Relaxed structures from a DFT study of these cases:
- H2 adsorbed on amorphous WO3 with 4.1 OH per nm² (a model of tungsten's native oxide), carrying the product of Mo(CO)6 → Mo(CO)5* + CO
- the reaction Mo(CO)5* + H2 → Mo(CO)5(H2) (which leaves the surface) on amorphous WO3 with 4.1 OH per nm² (a model of tungsten's native oxide), carrying the product of Mo(CO)6 → Mo(CO)5* + CO
- the reaction Mo(CO)5* + H2 → Mo(CO)4(H2)* + CO on amorphous WO3 with 4.1 OH per nm² (a model of tungsten's native oxide), carrying the product of Mo(CO)6 → Mo(CO)5* + CO

They can include metastable forms and reference structures, such as a clean host or a free molecule. Learned potentials proposed many of the starting structures, and made any amorphous part.

A slab (C5H8MoO80W24), relaxed in r2SCAN+rVV10 with the first 41 atoms held:
118
Lattice="13 0 0 -6.5 11.2583 0 0 0 30" pbc="T T F"
O 9.265 6.312 6
O 4.03 7.802 6.834
O 5.083 1.396 6.901
O 6.802 7.093 6.995
W 8.525 6.497 7.505
O 9.619 2.319 7.848
W 5.19 7.299 7.954
O -4.59 11.031 8.09
O 8.461 4.839 8.161
O -3.351 7.589 8.39
W 5.209 1.922 8.495
O -0.436 8.037 8.541
O 4.078 3.421 8.591
O 6.772 2.964 8.651
O 0 2.267 8.779
O 4.562 5.848 8.786
O 1.914 5.646 9.039
W 8.707 3.062 9.056
O 5.324 8.605 9.173
O 6.236 0.538 9.312
O -2.498 9.727 9.434
O 3.776 1.086 9.534
O 7.17 6.813 9.628
W -1.751 8.041 9.59
W 3.143 4.679 9.686
W -3.952 10.958 9.659
O -5.116 9.355 10.006
O -2.032 6.262 10.066
O 8.383 1.628 10.191
O 9.856 3.882 10.182
O 2.038 3.284 10.321
W 0.402 2.379 10.408
O 1.269 0.734 10.642
W 6.707 8.163 10.662
O -0.513 4.042 10.75
W 7.045 0.512 11.014
O 11.819 1.503 11.228
O 2.555 7.682 11.188
O 1.342 10.29 11.179
O 3.686 5.254 11.291
O -0.996 8.367 11.286
O 5.688 9.835 11.317
W -1.932 4.935 11.452
O 5.276 7.298 11.643
O 5.371 0.179 11.738
O -3.506 10.403 11.781
O 9.235 5.725 12.02
O 7.752 7.884 12.194
W 5.129 11.236 12.228
O -1.009 6.11 12.442
W 3.576 7.041 12.37
O 7.244 1.653 12.515
O 3.255 1.7 12.619
O 3.477 10.967 12.722
O 10.631 3.737 12.776
W 3.889 0.156 12.938
O 0.637 2.823 12.858
W -0.721 8.164 13.181
W 8.741 6.796 13.355
O -2.72 7.685 13.423
O 0.992 8.682 13.367
O 2.376 6.006 13.47
O 3.575 8.45 13.577
O -1.395 9.697 13.661
O 6.131 11.204 13.677
O 7.255 5.869 14.045
O 4.662 5.845 14.102
O 5.305 0.925 14.242
W 6.799 1.903 14.335
O 8.624 2.897 14.336
O 7.934 0.001 14.442
O 6.082 3.489 14.354
W 0.727 3.25 14.538
W 2.403 9.776 14.46
O -3.745 10.928 14.51
O 9.693 5.459 14.642
O 10.947 1.768 14.659
O 2.608 3.508 14.684
W 10.157 3.71 14.702
O -0.898 4.074 14.779
O -0.585 7.168 14.832
O 8.184 8.216 14.827
H -1.388 6.659 15.025
W 3.1 5.303 15.107
O 3.972 10.465 15.347
O 0.441 1.77 15.489
W 6.1 5.476 15.476
H 0.498 5.781 15.453
O 1.124 5.032 15.561
W -4.673 9.812 15.587
W 11.761 0.509 15.66
O 1.809 8.997 15.869
O 6.719 10.476 16.12
O 7.102 1.83 16.217
O 4.458 4.674 16.189
O 2.892 6.752 16.194
H 2.295 7.547 16.228
O 6.105 6.967 16.281
O 10.16 3.503 16.545
O 7.191 4.517 16.618
H 7.246 1.01 16.712
H 7.284 3.539 16.664
O -3.727 9.617 17.016
H 10.536 2.782 17.085
O 11.357 1.066 17.225
O 2.961 2.328 17.445
O 0.044 10.787 17.743
C 3.17 1.284 17.871
C -1.06 10.748 18.073
Mo -2.956 10.749 18.775
C -4.855 10.823 19.59
C -2.566 9.013 19.814
O -5.88 10.904 20.084
H 1.531 2.902 20.229
C 4.197 0.509 20.323
O -2.32 8.091 20.439
H 2.036 2.774 20.758
O 4.582 1.114 21.223

A slab (C5H6MoO80W24), relaxed in r2SCAN+rVV10 with the first 41 atoms held:
116
Lattice="13 0 0 -6.5 11.2583 0 0 0 30" pbc="T T F"
O 9.265 6.312 6
O 4.03 7.802 6.834
O 5.083 1.396 6.901
O 6.802 7.093 6.995
W 8.525 6.497 7.505
O 9.619 2.319 7.848
W 5.19 7.299 7.954
O -4.59 11.031 8.09
O 8.461 4.839 8.161
O -3.351 7.589 8.39
W 5.209 1.922 8.495
O -0.436 8.037 8.541
O 4.078 3.421 8.591
O 6.772 2.964 8.651
O 0 2.267 8.779
O 4.562 5.848 8.786
O 1.914 5.646 9.039
W 8.707 3.062 9.056
O 5.324 8.605 9.173
O 6.236 0.538 9.312
O -2.498 9.727 9.434
O 3.776 1.086 9.534
O 7.17 6.813 9.628
W -1.751 8.041 9.59
W 3.143 4.679 9.686
W -3.952 10.958 9.659
O -5.116 9.355 10.006
O -2.032 6.262 10.066
O 8.383 1.628 10.191
O 9.856 3.882 10.182
O 2.038 3.284 10.321
W 0.402 2.379 10.408
O 1.269 0.734 10.642
W 6.707 8.163 10.662
O -0.513 4.042 10.75
W 7.045 0.512 11.014
O 11.819 1.503 11.228
O 2.555 7.682 11.188
O 1.342 10.29 11.179
O 3.686 5.254 11.291
O -0.996 8.367 11.286
O 5.687 9.834 11.317
W -1.932 4.935 11.452
O 5.276 7.298 11.642
O 5.371 0.18 11.738
O -3.505 10.403 11.78
O 9.235 5.725 12.02
O 7.751 7.885 12.195
W 5.128 11.236 12.227
O -1.009 6.11 12.441
W 3.577 7.041 12.37
O 7.244 1.652 12.515
O 3.255 1.7 12.618
O 3.476 10.967 12.722
O 10.631 3.737 12.776
W 3.889 0.157 12.938
O 0.638 2.823 12.859
W -0.721 8.164 13.181
W 8.741 6.796 13.355
O -2.719 7.685 13.419
O 0.992 8.683 13.366
O 2.377 6.005 13.471
O 3.576 8.45 13.576
O -1.394 9.698 13.661
O 6.13 11.205 13.676
O 7.255 5.869 14.045
O 4.662 5.845 14.102
O 5.304 0.926 14.242
W 6.798 1.903 14.336
O 8.624 2.897 14.336
O 7.933 0 14.444
O 6.081 3.489 14.355
W 0.727 3.249 14.54
W 2.402 9.775 14.459
O -3.748 10.929 14.508
O 9.694 5.459 14.641
O 10.947 1.768 14.659
O 2.608 3.506 14.69
W 10.157 3.709 14.701
O -0.898 4.074 14.78
O -0.586 7.168 14.831
O 8.191 8.212 14.833
H -1.387 6.655 15.02
W 3.101 5.303 15.107
O 3.971 10.464 15.345
O 0.441 1.77 15.491
W 6.101 5.477 15.476
H 0.498 5.781 15.453
O 1.124 5.032 15.561
W -4.673 9.812 15.587
W 11.76 0.508 15.66
O 1.812 8.993 15.866
O 6.716 10.474 16.117
O 7.101 1.831 16.217
O 4.459 4.674 16.19
O 2.893 6.75 16.196
H 2.299 7.547 16.226
O 6.104 6.968 16.281
O 10.16 3.502 16.544
O 7.192 4.518 16.617
H 7.258 1.01 16.707
H 7.285 3.541 16.664
O -3.727 9.629 17.017
H 10.537 2.783 17.086
O 11.355 1.064 17.224
O 3.042 2.288 17.479
O 0.096 10.755 17.703
C 3.245 1.245 17.909
C -1.006 10.699 18.041
Mo -2.884 10.692 18.78
C -2.483 8.915 19.742
C -4.751 10.776 19.669
O -5.748 10.869 20.215
C 4.333 0.398 20.337
O -2.224 7.963 20.316
O 4.759 0.968 21.241
